Relaxed crystal structures

LiZrSb (P4/nmm), relaxed in r2SCAN:
{"group": "P4/nmm", "origin": 2, "cell": {"a": 3.936, "c": 7.859}, "sites": [["Li", "2a", 0.75, 0.25, 0], ["Zr", "2c", 0.25, 0.25, 0.382], ["Sb", "2c", 0.25, 0.25, 0.7576]]}

LiZrSb (P4/nmm), relaxed in r2SCAN:
{"group": "P4/nmm", "origin": 2, "cell": {"a": 4.45, "c": 7.344}, "sites": [["Zr", "2a", 0.75, 0.25, 0], ["Li", "2c", 0.25, 0.25, 0.6579], ["Sb", "2c", 0.25, 0.25, 0.2622]]}

Zr4CuO2 (P63/mmc), relaxed in r2SCAN:
{"group": "P6_3/mmc", "cell": {"a": 3.299, "c": 23.35}, "sites": [["Zr", "4f", "1/3", "2/3", 0.0547], ["Zr", "4f", "1/3", "2/3", 0.6653], ["Cu", "2c", "1/3", "2/3", 0.25], ["O", "4e", 0, 0, 0.1107]]}
